Relaxed crystal structures

Ca2Sc2Sn2O (I4/mmm), relaxed in r2SCAN:
{"group": "I4/mmm", "cell": {"a": 4.455, "c": 16.284}, "sites": [["Ca", "4e", 0, 0, 0.1678], ["Sc", "4c", 0, 0.5, 0], ["Sn", "4e", 0, 0, 0.3717], ["O", "2a", 0, 0, 0]]}

ScInTe3 (Pnma), relaxed in r2SCAN:
{"group": "Pnma", "cell": {"a": 10.959, "b": 4.279, "c": 14.808}, "sites": [["Sc", "4c", 0.1157, 0.25, 0.0987], ["In", "4c", 0.0302, 0.25, 0.7067], ["Te", "4c", 0.0746, 0.25, 0.8982], ["Te", "4c", 0.7035, 0.25, 0.927], ["Te", "4c", 0.135, 0.25, 0.2965]]}

ScInTe3 (C2/m), relaxed in r2SCAN:
{"group": "C2/m", "cell": {"a": 18.643, "b": 4.368, "c": 8.481, "beta": 102.31}, "sites": [["In", "4i", 0.0868, 0, 0.8143], ["Sc", "4i", 0.335, 0, 0.6749], ["Te", "4i", 0.1838, 0, 0.1114], ["Te", "4i", 0.5065, 0, 0.255], ["Te", "4i", 0.8282, 0, 0.4316]]}
